Relaxed point defects in GaAl3As4 (P-43m)

Each is one defect in a periodic cell, named by the atoms that it adds and removes. Nearby atoms may have rearranged, and its site needn't be the most stable one. Unless it was free, the lattice is the bulk crystal's, which may come from another functional.

One interstitial H atom (Al18As24Ga6H, charge +1), loosely relaxed in r2SCAN:
49
Lattice="-5.6759 -5.6759 5.6759 -5.6759 5.6759 5.6759 -5.6759 0 -11.3517" pbc="T T T"
As -7.1 1.421 -7.1
Al -8.427 -2.746 -5.71
Ga -5.659 0.02 -5.684
Al -8.511 2.819 -5.654
H -10.641 -4.812 -4.964
As -9.931 1.411 -4.255
As -7.056 -1.379 -4.238
As -9.727 -4.033 -4.052
Al -2.881 -0.008 -2.881
Al -11.387 -2.745 -2.753
Al -8.506 0.015 -2.83
Al -11.332 2.817 -2.834
Al -5.674 2.838 -2.836
As -7.072 -4.243 -1.396
As -9.913 -1.379 -1.381
As -4.255 -1.42 -1.421
As -12.767 1.418 -1.414
As -7.096 1.431 -1.42
As -9.936 4.252 -1.42
Al -8.502 -2.829 0.012
Ga -11.342 0.023 0.03
Ga -5.691 -0.012 -0.017
Al -8.517 2.832 0.003
As -9.937 -4.236 1.404
As -12.769 -1.421 1.415
As -7.091 -1.418 1.43
As -9.923 1.429 1.437
As -4.266 1.401 1.396
As -7.104 4.251 1.419
Al -5.66 -2.837 2.822
Al -8.512 -0.002 2.842
Al -2.861 0.023 2.835
Al -11.339 2.84 2.842
Al -5.69 2.799 2.799
Al -14.123 -0.042 2.904
As -7.149 -4.233 4.206
As -4.227 4.201 4.207
As -9.927 -1.424 4.253
As -4.258 -1.417 4.254
As -7.098 1.42 4.257
Ga -5.982 5.363 5.373
Al -8.535 -2.836 5.692
Ga -11.351 -0.021 5.678
Ga -5.679 0.006 5.673
Al -8.553 2.802 5.666
As -7.1 -1.415 7.094
As -9.947 1.402 7.098
As -7.146 4.203 7.128
Al -8.511 0.021 8.504

One interstitial H atom (Al18As24Ga6H, charge -1), loosely relaxed in r2SCAN:
49
Lattice="-5.6759 -5.6759 5.6759 -5.6759 5.6759 5.6759 -5.6759 0 -11.3517" pbc="T T T"
Al -8.545 -0.042 -8.48
As -7.116 1.442 -7.12
As -9.835 -1.529 -7.002
Ga -11.299 -0.041 -5.702
Ga -5.624 0.059 -5.744
Al -8.516 2.842 -5.671
Al -8.288 -3.014 -5.424
As -10.02 -4.278 -4.256
As -7.071 -1.239 -4.281
As -9.95 1.445 -4.255
Al -11.374 -2.829 -2.853
Al -14.183 0.012 -2.836
Al -2.895 -0.038 -2.814
Al -8.514 0.061 -2.836
Al -5.686 2.842 -2.836
Al -11.356 2.868 -2.842
As -9.876 -1.462 -1.462
As -4.353 -1.538 -1.526
As -9.885 4.295 -1.479
As -12.721 1.394 -1.442
As -7.091 1.439 -1.398
As -7.104 -4.279 -1.316
Al -8.49 -2.826 0.044
Ga -5.644 -0.052 -0.049
Ga -11.291 -0.039 -0.047
Ga -0.044 -0.02 -0.017
Al -8.524 2.864 -0.011
As -9.925 -4.235 1.427
As -12.748 -1.419 1.393
As -1.462 -1.431 1.406
As -9.898 1.393 1.383
As -4.26 1.387 1.42
As -7.11 4.246 1.448
As -7.065 -1.411 1.451
H -12.885 1.698 1.539
Al -11.628 2.636 2.598
Al -8.5 0.008 2.845
Al -14.102 0.118 2.754
Al -5.684 2.812 2.835
Al -5.649 -2.828 2.886
As -7.129 -4.27 4.244
As -4.261 4.253 4.245
As -9.928 -1.421 4.263
As -7.085 1.408 4.276
Al -8.561 2.843 5.641
Al -8.517 -2.852 5.69
Ga -11.345 -0.025 5.72
As -7.102 -1.406 7.086
As -9.935 1.421 7.114

One interstitial H atom (Al36As48Ga12H, atomic moments summing to 0.5 μB), relaxed in r2SCAN:
97
Lattice="5.6759 11.3517 5.6759 5.6759 5.6759 -11.3517 -5.6759 11.3517 -5.6759" pbc="T T T"
As 1.404 18.443 -15.589
As 1.422 15.588 -12.774
As 4.255 24.139 -12.77
As 4.238 18.438 -12.748
Ga 0.007 11.356 -11.35
Al -2.834 14.19 -11.351
Al 2.846 14.182 -11.353
Ga 0.009 17.023 -11.358
Al 2.84 8.512 -11.349
Ga 5.682 17.026 -11.341
Al 2.839 19.868 -11.334
As 4.255 9.935 -9.935
As 1.429 12.775 -9.927
As -1.416 15.61 -9.939
As 4.258 15.605 -9.932
As 1.419 18.451 -9.927
As 4.257 21.289 -9.925
Al 2.842 5.671 -8.511
Al 5.662 8.515 -8.511
Al 2.837 11.341 -8.513
Al -2.832 11.352 -8.512
Al 8.485 11.381 -8.485
Al 0.003 14.193 -8.523
Al 5.674 14.191 -8.51
Al 2.844 17.027 -8.519
Al 5.679 19.865 -8.514
Al 2.841 22.706 -8.51
Al 5.68 25.531 -8.52
As 4.252 7.096 -7.094
As 1.424 9.911 -7.102
As 7.095 9.92 -7.093
As -1.405 12.773 -7.107
As 4.251 12.773 -7.104
As 1.431 15.604 -7.104
As 7.097 15.608 -7.097
As 4.254 18.452 -7.103
As 1.423 21.286 -7.096
As 7.098 21.281 -7.096
As 4.256 24.128 -7.097
Ga 0 5.676 -5.675
Al -2.835 8.515 -5.673
Al 2.838 8.504 -5.669
Ga 0.013 11.344 -5.685
Ga 5.677 11.355 -5.677
Al 2.849 14.191 -5.675
Al 8.511 14.193 -5.669
Ga 5.681 17.033 -5.676
Ga 11.345 17.029 -5.677
Ga 0.042 17.08 -5.719
Al 2.851 19.875 -5.678
Al -2.794 14.155 -5.626
As -1.415 9.934 -4.258
As 4.255 9.935 -4.261
As 1.436 12.767 -4.268
As 7.098 12.773 -4.253
As 4.264 15.61 -4.259
As 9.933 15.606 -4.255
As -1.412 15.713 -4.272
As 7.104 18.447 -4.253
As 4.263 21.288 -4.254
As 1.42 7.093 -4.245
As 1.44 18.465 -4.249
H -1.487 13.439 -4.127
Al -0.059 14.142 -2.889
Al 0.006 2.835 -2.836
Al 2.837 5.659 -2.835
Al 0.001 8.516 -2.837
Al 5.679 8.524 -2.844
Al -2.836 11.348 -2.836
Al 2.842 11.35 -2.838
Al 5.678 14.189 -2.837
Al 2.833 17.01 -2.837
Al 0.004 19.872 -2.838
Al 5.673 19.853 -2.84
As 1.439 4.233 -1.406
As -1.419 7.094 -1.431
As 4.245 7.114 -1.44
As 1.422 9.935 -1.421
As 4.255 12.773 -1.426
As 1.396 15.583 -1.445
As 7.097 15.606 -1.421
As 4.244 18.444 -1.423
As 1.422 21.288 -1.419
Ga 0.006 5.668 -0.009
Al 2.84 8.519 0.002
Ga 5.681 11.358 0.002
Al 2.83 14.185 -0.01
Ga 0.002 17.019 -0.009
As 1.416 7.107 1.417
As 4.259 9.934 1.418
As 1.427 12.773 1.427
As 7.105 12.775 1.424
As 4.254 15.603 1.414
As 1.428 18.441 1.414
Al 2.842 11.349 2.839
Al 2.841 17.02 2.836
As 4.251 12.775 4.251

One interstitial Na atom (Al18As24Ga6Na, charge +1), relaxed in r2SCAN:
49
Lattice="-5.6759 -5.6759 5.6759 -5.6759 5.6759 5.6759 -5.6759 0 -11.3517" pbc="T T T"
As -7.114 1.408 -7.114
Al -8.642 -2.746 -5.806
Ga -5.706 0.005 -5.679
Al -8.54 2.82 -5.703
As -9.952 -4.286 -4.285
As -7.112 -1.433 -4.272
As -9.949 1.407 -4.277
As -4.269 1.405 -4.27
Al -11.388 -2.875 -2.885
Al -8.516 0.006 -2.872
Al -2.826 0.012 -2.86
Al -11.384 2.805 -2.868
Al -5.681 2.818 -2.843
Al -5.579 -2.747 -2.743
As -9.881 -1.509 -1.513
As -12.805 1.393 -1.46
As -4.209 -1.361 -1.369
As -7.11 1.406 -1.437
As -10.012 4.169 -1.364
Ga -11.253 -0.136 -0.13
Al -8.511 -2.876 -0.008
Ga -5.7 0.017 0.012
Al -8.504 2.807 0.009
As -12.792 -1.463 1.41
As -7.119 -1.432 1.392
Na -12.766 1.373 1.38
As -9.924 1.393 1.416
As -4.271 1.436 1.406
As -7.109 4.247 1.41
Al -5.706 -2.857 2.795
Al -8.519 -0.028 2.838
Al -2.846 0.015 2.794
Al -5.695 2.83 2.828
Al -14.315 -0.131 2.93
As -7.098 -4.254 4.24
As -9.94 -1.44 4.237
As -4.335 -1.361 4.17
As -12.773 1.391 4.244
As -7.125 1.421 4.239
As -4.274 4.235 4.236
Ga -5.695 5.648 5.64
Al -8.528 -2.848 5.651
Ga -11.35 -0.032 5.662
Ga -5.721 0.011 5.667
Al -8.513 2.823 5.685
As -7.116 -1.434 7.073
As -9.947 1.408 7.075
As -7.102 4.249 7.089
Al -8.549 -0.031 8.485

One interstitial Ag atom (AgAl18As24Ga6, charge -1), relaxed in r2SCAN:
49
Lattice="-5.6759 -5.6759 5.6759 -5.6759 5.6759 5.6759 -5.6759 0 -11.3517" pbc="T T T"
As -7.092 1.467 -7.156
Ga -5.587 0.134 -5.787
Al -8.496 2.832 -5.674
Al -8.549 -2.807 -5.636
As -10.058 -4.387 -4.38
As -6.994 -1.274 -4.367
As -12.755 -1.408 -4.252
As -9.933 1.433 -4.259
Al -11.301 -2.818 -2.859
Al -2.866 -0.01 -2.864
Ag -8.511 -2.864 -2.837
Al -5.728 -2.818 -2.82
Al -14.171 -0.009 -2.81
Al -8.514 0.014 -2.841
Al -11.358 2.841 -2.83
As -4.281 -1.409 -1.42
As -7.098 1.433 -1.42
As -12.814 1.482 -1.395
As -9.91 4.26 -1.449
As -10.032 -1.273 -1.317
Al -8.481 -2.808 -0.044
Ga -5.665 0.013 0
Al -8.535 2.832 -0.002
Ga -11.443 0.139 0.105
As -9.894 -4.193 1.391
As -12.791 -1.415 1.444
As -7.081 -1.404 1.42
As -4.241 1.41 1.414
As -9.941 1.465 1.479
As -7.116 4.196 1.465
Al -5.68 -2.851 2.839
Al -11.347 -2.834 2.829
Al -14.187 0.036 2.836
Al -8.515 -0.009 2.842
Al -2.839 -0.01 2.834
Al -5.678 2.795 2.837
As -7.115 -4.301 4.216
As -4.243 4.194 4.213
As -9.87 -1.481 4.258
As -4.276 -1.403 4.257
As -7.112 1.411 4.262
As -12.644 1.287 4.381
Ga -5.779 5.513 5.565
Al -8.465 -2.868 5.687
Ga -5.692 0.01 5.676
Al -8.566 2.809 5.667
Ga -11.251 -0.166 5.788
As -9.92 1.375 7.136
As -7.159 4.195 7.095

One interstitial Ag atom (AgAl36As48Ga12, charge +1), relaxed in r2SCAN:
97
Lattice="5.6759 11.3517 5.6759 5.6759 5.6759 -11.3517 -5.6759 11.3517 -5.6759" pbc="T T T"
Al 0.004 14.191 -14.187
As 1.414 15.611 -12.763
Ga 0.007 11.37 -11.351
Al 2.843 14.194 -11.354
Ga 0.002 17.045 -11.353
Al 2.829 8.527 -11.349
Al 2.849 19.875 -11.301
As 4.241 9.957 -9.938
As 1.428 12.791 -9.93
As -1.413 15.621 -9.939
As 4.254 15.594 -9.91
As 1.42 18.456 -9.923
As 4.267 21.305 -9.916
Al 2.831 5.686 -8.51
Al 0.002 8.528 -8.512
Al 5.627 8.527 -8.52
Al -2.832 11.362 -8.522
Al 2.827 11.361 -8.509
Al 0.001 14.202 -8.523
Al 5.687 14.192 -8.497
Al 2.855 17.045 -8.515
Al 5.681 19.878 -8.501
Al 2.842 22.711 -8.498
As 4.244 7.108 -7.092
As 1.414 9.946 -7.09
As -1.415 12.784 -7.108
As 4.236 12.799 -7.101
As 1.442 15.611 -7.119
As 7.096 15.617 -7.089
As 4.261 18.462 -7.096
As 1.423 21.296 -7.089
As 7.099 21.3 -7.095
As 4.254 24.141 -7.094
As 7.022 10.017 -7.021
Ga 0.097 17.121 -5.764
Al 2.84 2.852 -5.675
Ga 0.002 5.694 -5.669
Al -2.834 8.516 -5.673
Al 2.829 8.526 -5.676
Ga 0 11.369 -5.674
Al -2.842 14.203 -5.726
Al 2.839 14.211 -5.664
Al 8.503 14.19 -5.675
Ga 5.684 17.043 -5.669
Al 2.858 19.889 -5.677
Ga 5.589 11.445 -5.582
As -1.41 9.935 -4.263
As -4.338 12.705 -4.338
As 1.431 12.78 -4.257
As 4.264 15.62 -4.255
As -1.341 15.696 -4.332
As 1.453 18.474 -4.251
As 4.267 21.302 -4.257
As 1.423 7.115 -4.25
As 4.235 9.935 -4.236
As 7.102 12.798 -4.225
As 9.91 15.596 -4.244
As 7.101 18.465 -4.248
Al 0.002 19.866 -2.851
Al 0.004 2.851 -2.847
Al -2.835 5.684 -2.836
Al 2.844 5.685 -2.85
Al -0.001 8.518 -2.834
Al 5.689 8.536 -2.838
Al -2.835 11.313 -2.836
Al 2.839 11.369 -2.821
Ag -2.829 14.182 -2.837
Al 0.052 14.2 -2.828
Al 5.676 14.213 -2.819
Al 2.855 17.035 -2.835
As 1.415 4.281 -1.436
As -1.421 7.106 -1.422
As 4.253 7.124 -1.442
As 1.444 9.919 -1.424
As 4.258 12.787 -1.416
As 1.438 15.629 -1.41
As 7.096 15.626 -1.411
As -1.414 18.467 -1.416
As 4.259 18.465 -1.423
As 1.434 21.272 -1.443
As -1.333 12.7 -1.334
Ga 0.001 5.687 0
Al 2.856 8.516 0.01
Ga 5.683 11.367 0.007
Al 2.852 14.202 0.004
Ga 0.005 17.04 0.004
Ga 0.103 11.263 0.102
As 1.417 7.114 1.416
As 4.264 9.941 1.418
As 1.446 12.795 1.444
As 7.105 12.789 1.424
As 4.258 15.624 1.422
As 1.425 18.459 1.424
Al 2.84 5.729 2.839
Al 2.842 11.346 2.841
As 4.235 12.798 4.234
Ga 5.581 11.267 5.58

One interstitial Ag atom (AgAl36As48Ga12, atomic moments summing to 0.5 μB), relaxed in r2SCAN:
97
Lattice="5.6759 11.3517 5.6759 5.6759 5.6759 -11.3517 -5.6759 11.3517 -5.6759" pbc="T T T"
Al 0.002 14.198 -14.184
As 1.417 15.619 -12.765
Ga 0.014 11.37 -11.352
Ga 0.006 17.057 -11.354
Al 2.84 8.528 -11.348
Al 2.843 14.202 -11.35
Al 2.847 19.888 -11.333
As 4.249 9.957 -9.931
As 1.43 12.79 -9.932
As -1.41 15.629 -9.938
As 4.253 15.592 -9.9
As 1.427 18.473 -9.929
As 4.262 21.311 -9.922
Al 2.834 5.691 -8.507
Al 0.002 8.533 -8.508
Al 5.663 8.536 -8.516
Al -2.83 11.367 -8.517
Al 2.835 11.367 -8.504
Al 0.008 14.206 -8.524
Al 5.682 14.185 -8.49
Al 2.861 17.051 -8.526
Al 5.683 19.883 -8.51
Al 2.837 22.723 -8.505
As 4.248 7.122 -7.096
As 1.414 9.953 -7.087
As -1.419 12.799 -7.104
As 4.227 12.808 -7.088
As 1.464 15.615 -7.142
As 7.094 15.62 -7.091
As 4.262 18.472 -7.1
As 1.423 21.308 -7.091
As 7.105 21.301 -7.098
As 4.256 24.143 -7.093
As 7 10.04 -6.997
Ga 0.115 17.116 -5.786
Al 2.843 2.857 -5.673
Ga 0.001 5.694 -5.662
Al -2.832 8.523 -5.674
Al 2.828 8.53 -5.669
Ga -0.002 11.381 -5.669
Al -2.84 14.213 -5.689
Al 2.836 14.22 -5.667
Al 8.491 14.181 -5.676
Ga 5.683 17.05 -5.673
Al 2.86 19.9 -5.68
Ga 5.567 11.438 -5.561
As -1.319 15.716 -4.354
As -1.412 9.943 -4.259
As -4.348 12.693 -4.349
As 4.261 15.632 -4.254
As 1.461 18.487 -4.267
As 4.27 21.309 -4.256
As 1.421 7.114 -4.247
As 4.211 9.939 -4.212
As 1.424 12.797 -4.249
As 7.085 12.811 -4.216
As 9.894 15.585 -4.243
As 7.102 18.471 -4.247
Al 0 19.857 -2.862
Al 0.003 2.853 -2.836
Al -2.833 5.693 -2.834
Al 2.848 5.691 -2.842
Al 0.002 8.526 -2.833
Al 5.685 8.544 -2.839
Al -2.834 11.337 -2.835
Al 2.826 11.374 -2.815
Ag -2.834 14.194 -2.837
Al 0.019 14.212 -2.829
Al 5.673 14.224 -2.817
Al 2.847 17.046 -2.839
As 1.434 21.26 -1.459
As 1.421 4.281 -1.428
As -1.418 7.113 -1.418
As 4.264 7.133 -1.449
As 1.451 9.916 -1.423
As 4.252 12.797 -1.415
As 1.431 15.635 -1.415
As 7.096 15.633 -1.407
As -1.427 18.462 -1.428
As 4.259 18.466 -1.42
As -1.324 12.695 -1.324
Ga 0.008 5.693 0.008
Al 2.861 8.509 0.007
Ga 5.679 11.374 0.006
Al 2.842 14.207 0.006
Ga -0.001 17.049 -0.001
Ga 0.096 11.249 0.097
As 1.427 7.11 1.428
As 4.262 9.944 1.417
As 1.442 12.793 1.441
As 7.105 12.795 1.426
As 4.254 15.625 1.428
As 1.425 18.466 1.424
Al 2.838 5.677 2.838
Al 2.841 11.35 2.84
As 4.24 12.788 4.24
Ga 5.589 11.244 5.588

One interstitial B atom (Al18As24BGa6, charge +3), loosely relaxed in r2SCAN:
49
Lattice="-5.6759 -5.6759 5.6759 -5.6759 5.6759 5.6759 -5.6759 0 -11.3517" pbc="T T T"
As -7.118 1.391 -7.096
Al -8.541 -2.819 -5.857
Ga -5.549 0.081 -5.793
Al -8.515 2.81 -5.662
As -9.932 1.39 -4.274
As -4.245 1.396 -4.234
As -12.75 4.258 -4.236
As -9.777 -4.142 -4.13
As -7.205 -1.555 -4.149
B -8.077 -3.242 -3.25
Al -11.353 2.791 -2.869
Al -11.398 -2.767 -2.767
Al -8.604 0.022 -2.757
Al -2.802 -0.004 -2.834
Al -5.693 2.811 -2.843
As -7.205 -4.15 -1.573
As -15.551 -1.446 -1.449
As -4.209 -1.375 -1.383
As -12.781 1.405 -1.45
As -7.088 1.395 -1.432
As -9.953 4.156 -1.393
As -10.02 -1.362 -1.346
Al -8.595 -2.767 0.023
Ga -5.682 0.005 0.008
Ga -11.41 0.053 0.049
Al -8.474 2.796 0.006
As -12.764 -1.458 1.408
As -7.094 -1.434 1.398
As -9.903 1.404 1.416
As -4.252 1.416 1.405
As -7.095 4.254 1.407
Al -5.674 -2.839 2.801
Al -8.482 -0.005 2.822
Al -2.847 0.003 2.807
Al -5.657 2.821 2.824
Al -14.204 -0.183 2.854
Al -11.163 2.86 2.855
As -7.07 -4.229 4.247
As -9.898 -1.459 4.193
As -4.294 -1.385 4.202
As -7.086 1.422 4.234
Ga -5.77 5.524 5.517
Al -8.472 2.84 5.646
Al -8.512 -2.857 5.68
Ga -5.693 0.004 5.659
Ga -11.164 -0.159 5.778
As -7.094 -1.433 7.069
As -9.902 1.448 7.074
Al -8.498 -0.013 8.479

One interstitial B atom (Al18As24BGa6, charge +1), loosely relaxed in r2SCAN:
49
Lattice="-5.6759 -5.6759 5.6759 -5.6759 5.6759 5.6759 -5.6759 0 -11.3517" pbc="T T T"
As -7.142 -1.458 -9.882
As -9.947 -1.414 -7.068
As -7.118 1.416 -7.098
Ga -5.604 0.025 -5.752
Al -8.559 2.808 -5.697
Al -8.548 -2.816 -5.589
As -10.018 -4.253 -4.296
As -7.05 -1.36 -4.3
As -12.813 -1.384 -4.211
As -9.964 1.427 -4.24
As -4.264 1.418 -4.234
Al -11.411 -2.865 -2.87
Al -8.478 0.048 -2.887
Al -5.76 -2.823 -2.805
Al -14.233 -0.004 -2.757
Al -2.863 0.001 -2.805
Al -5.661 2.815 -2.792
Al -11.289 2.898 -2.794
As -9.788 -1.558 -1.555
As -9.815 4.382 -1.545
As -4.277 -1.426 -1.403
As -7.124 1.426 -1.4
As -7.051 -4.254 -1.324
As -12.701 1.426 -1.31
Ga -11.212 -0.313 -0.14
Al -8.563 2.902 -0.069
Ga -5.693 -0.001 0.015
Ga -0.072 -0.044 0.014
Al -8.478 -2.872 0.067
B -12.359 1.329 1.008
As -12.742 -1.486 1.386
As -10.034 1.428 1.356
As -4.285 1.42 1.44
As -7.124 -1.394 1.458
As -7.152 4.231 1.452
Al -13.979 0.237 2.635
Al -5.722 2.817 2.848
Al -5.714 -2.824 2.895
Al -8.575 -0.007 2.869
Al -2.874 -0.002 2.851
As -7.136 -4.256 4.293
As -9.953 -1.42 4.297
As -7.155 1.422 4.267
As -4.307 4.237 4.279
Al -8.537 -2.835 5.719
Ga -5.714 -0.002 5.684
Al -8.561 2.825 5.711
Ga -11.351 -0.033 5.758
As -9.954 1.428 7.175

One interstitial B atom (Al18As24BGa6, charge -1), loosely relaxed in r2SCAN:
49
Lattice="-5.6759 -5.6759 5.6759 -5.6759 5.6759 5.6759 -5.6759 0 -11.3517" pbc="T T T"
As -7.055 1.437 -7.158
Ga -5.452 0.146 -5.808
Al -8.518 2.767 -5.664
Al -8.406 -2.256 -5.518
As -10.036 -4.41 -4.352
As -6.851 -1.018 -4.204
As -10.003 1.437 -4.177
Al -11.312 -2.847 -2.943
Al -2.882 -0.085 -2.779
Al -8.468 0.104 -2.803
Al -5.63 2.743 -2.818
Al -11.459 2.799 -2.657
As -9.768 -1.557 -1.557
As -4.386 -1.559 -1.55
As -9.854 4.258 -1.507
As -7.073 1.442 -1.331
As -12.865 1.204 -1.196
Ga -11.209 -0.254 -0.093
Al -8.386 -2.863 -0.012
Ga -5.591 -0.081 -0.047
Al -8.558 2.841 0.017
B -13.69 1.517 0.761
As -9.99 1.338 1.338
As -9.792 -4.216 1.422
As -12.677 -1.595 1.381
As -7.054 -1.42 1.449
As -4.254 1.405 1.408
As -7.115 4.23 1.434
Al -12.138 2.302 2.098
Al -14.053 0.02 2.592
Al -8.557 -0.013 2.815
Al -2.84 0.012 2.824
Al -5.72 2.772 2.813
Al -5.701 -2.898 2.88
As -7.124 -4.323 4.291
As -9.912 -1.462 4.253
As -4.314 -1.353 4.255
As -12.781 1.324 4.251
As -7.171 1.422 4.252
As -4.292 4.145 4.256
Al -8.633 2.858 5.639
Al -8.503 -2.857 5.69
Ga -11.347 -0.058 5.674
Ga -5.741 0.056 5.696
Ga -5.766 5.497 5.666
As -7.119 -1.402 7.106
As -9.957 1.382 7.123
As -7.184 4.146 7.155
Al -8.578 -0.053 8.56

One interstitial B atom (Al18As24BGa6, atomic moments summing to 0.5 μB), loosely relaxed in r2SCAN:
49
Lattice="-5.6759 -5.6759 5.6759 -5.6759 5.6759 5.6759 -5.6759 0 -11.3517" pbc="T T T"
As -7.122 -1.439 -9.89
As -7.114 1.388 -7.092
As -9.96 4.233 -7.055
Ga -5.628 -0.061 -5.729
Al -8.624 2.696 -5.69
Al -8.584 -2.728 -5.64
As -9.962 -4.228 -4.311
As -12.827 -1.421 -4.19
As -7.119 -1.342 -4.229
As -10.06 1.383 -4.23
As -4.267 1.383 -4.235
Al -11.38 -2.897 -2.855
Al -5.713 -2.748 -2.776
Al -2.844 0.012 -2.793
Al -8.537 0.073 -2.837
Al -11.274 2.939 -2.762
Al -14.177 0.014 -2.708
Al -5.667 2.708 -2.734
As -9.787 4.434 -1.571
As -9.85 -1.539 -1.497
As -4.26 -1.378 -1.355
As -7.15 1.398 -1.323
As -12.708 1.547 -1.288
Al -8.589 2.954 -0.077
Al -8.498 -2.914 0.025
Ga -0.033 -0.024 0.029
Ga -11.404 -0.615 0.059
Ga -5.72 -0.021 0.067
B -12.074 1.295 0.73
As -4.302 1.436 1.441
As -10.043 1.549 1.36
As -7.158 -1.439 1.46
As -7.138 4.252 1.454
As -12.927 -1.752 1.565
Al -13.526 0.535 2.196
Al -8.626 0.01 2.808
Al -2.869 0.016 2.828
Al -5.713 -2.827 2.891
Al -5.723 2.837 2.857
As -7.194 1.428 4.242
As -7.117 -4.249 4.305
As -9.966 -1.427 4.272
As -4.313 -1.354 4.25
As -12.691 1.43 4.312
Al -8.55 -2.831 5.71
Ga -11.34 -0.024 5.75
Ga -5.791 -0.018 5.677
Al -8.553 2.84 5.722
As -9.928 1.419 7.19

One interstitial B atom (Al36As48BGa12, charge +2, atomic moments summing to 0.5 μB), relaxed in r2SCAN:
97
Lattice="5.6759 11.3517 5.6759 5.6759 5.6759 -11.3517 -5.6759 11.3517 -5.6759" pbc="T T T"
As 1.493 18.535 -15.499
Al 2.809 16.892 -14.161
As 4.223 12.782 -12.759
As 4.142 18.539 -12.847
As 1.363 15.596 -12.719
As 4.23 24.149 -12.748
Al 2.809 8.527 -11.315
Ga 5.634 11.379 -11.314
Al 2.812 14.178 -11.333
Ga -0.037 17.059 -11.317
Al 2.758 19.936 -11.293
Ga 5.637 22.73 -11.313
As 4.229 9.948 -9.906
As 1.401 12.767 -9.918
As 7.07 12.795 -9.908
As -1.445 15.618 -9.916
As 4.216 15.63 -9.933
As 1.396 18.462 -9.898
As 7.073 18.485 -9.918
As 4.232 21.299 -9.902
As 7.079 24.131 -9.902
Al 2.812 5.701 -8.489
Al -0.02 8.53 -8.49
Al 2.813 11.366 -8.484
Al -0.02 14.192 -8.528
Al 5.656 14.219 -8.488
Al 8.494 17.04 -8.488
Al 2.827 17.053 -8.491
Al 5.643 19.877 -8.484
Al 2.809 22.715 -8.484
Al 8.492 22.7 -8.493
Al 5.653 25.532 -8.491
Al 5.624 8.584 -8.434
Al 8.432 11.398 -8.431
As 4.226 7.117 -7.075
As 1.4 9.946 -7.074
As -1.424 12.763 -7.109
As 4.221 12.806 -7.084
As 1.42 15.581 -7.101
As 7.075 15.634 -7.073
As 4.231 18.462 -7.071
As 9.919 18.487 -7.071
As 1.394 21.297 -7.068
As 7.081 21.282 -7.082
As 4.23 24.133 -7.078
As 7.023 9.998 -7.021
Al -2.863 14.202 -5.793
Al 2.821 2.851 -5.664
Ga -0.012 5.686 -5.657
Ga -0.015 11.359 -5.658
Al 8.491 14.217 -5.652
Ga 0.069 17.076 -5.747
Al 2.811 19.875 -5.659
Ga 5.655 22.702 -5.67
Al 2.815 8.535 -5.649
Ga 5.622 11.418 -5.606
Al 2.842 14.21 -5.644
Ga 5.659 17.05 -5.646
As -1.422 9.915 -4.255
As 1.408 7.107 -4.238
As 4.234 9.937 -4.222
As 1.427 12.767 -4.247
As 7.085 12.811 -4.214
As -1.525 15.534 -4.153
As 4.246 15.626 -4.23
As 9.926 15.633 -4.218
As 1.394 18.448 -4.218
As 7.077 18.468 -4.225
As 4.238 21.283 -4.245
B -2.512 13.868 -3.17
Al 2.823 22.708 -2.852
Al 2.816 5.679 -2.833
Al -0.02 8.493 -2.821
Al 5.656 8.528 -2.801
Al 2.846 11.363 -2.809
Al 0.114 14.207 -2.809
Al 5.664 14.218 -2.805
Al 2.838 17.036 -2.815
Al -0.04 19.876 -2.827
As 1.365 4.298 -1.413
As 4.211 7.099 -1.397
As 1.418 9.921 -1.433
As 4.242 12.795 -1.403
As 7.086 15.627 -1.398
As 1.416 15.652 -1.368
As 4.242 18.461 -1.404
As 1.439 21.267 -1.425
Al 2.826 8.527 0.043
Ga 5.662 11.375 0.021
Al 2.839 14.203 0.019
Al 2.822 19.842 0.022
Ga 0.067 11.283 0.053
As 4.236 9.961 1.44
As 7.085 12.792 1.436
As 4.238 15.625 1.439
Al 5.66 14.201 2.838
Ga 5.621 11.273 5.603

One interstitial Ni atom (Al18As24Ga6Ni, charge +2, atomic moments summing to 1.5 μB), loosely relaxed in r2SCAN:
49
Lattice="-5.6759 -5.6759 5.6759 -5.6759 5.6759 5.6759 -5.6759 0 -11.3517" pbc="T T T"
As -7.131 1.388 -7.102
Al -8.521 -2.854 -5.765
Ga -5.592 0.029 -5.783
Al -8.529 2.81 -5.678
As -10.009 -4.272 -4.268
As -7.106 -1.377 -4.268
As -9.954 1.4 -4.281
As -4.269 1.393 -4.251
Ni -8.188 -3.198 -3.201
Al -2.831 -0.02 -2.854
Al -11.365 2.813 -2.876
Al -11.419 -2.832 -2.83
Al -8.551 0.03 -2.83
Al -5.698 2.809 -2.848
As -9.926 4.203 -1.451
As -7.105 -4.27 -1.376
As -9.939 -1.448 -1.439
As -4.25 -1.429 -1.431
As -12.776 1.4 -1.446
As -7.098 1.402 -1.424
Al -8.542 -2.83 0.034
Ga -11.365 -0.007 -0.018
Ga -5.685 -0.03 -0.02
Al -8.503 2.813 -0.01
As -12.764 -1.444 1.391
As -7.1 -1.429 1.412
As -9.931 1.394 1.394
As -4.27 1.391 1.391
As -7.104 4.237 1.403
Al -5.691 -2.859 2.814
Al -14.18 -0.081 2.807
Al -8.506 -0.007 2.824
Al -2.858 -0.017 2.808
Al -11.283 2.817 2.818
Al -5.679 2.803 2.808
As -7.096 -4.268 4.239
As -9.908 -1.469 4.206
As -4.277 -1.431 4.227
As -7.096 1.406 4.234
As -4.227 4.212 4.209
Al -8.507 2.815 5.648
Ga -5.724 5.553 5.559
Al -8.518 -2.873 5.671
Ga -11.249 -0.116 5.705
Ga -5.694 -0.022 5.651
As -7.115 -1.432 7.07
As -9.934 1.42 7.074
As -7.108 4.239 7.086
Al -8.519 -0.01 8.482
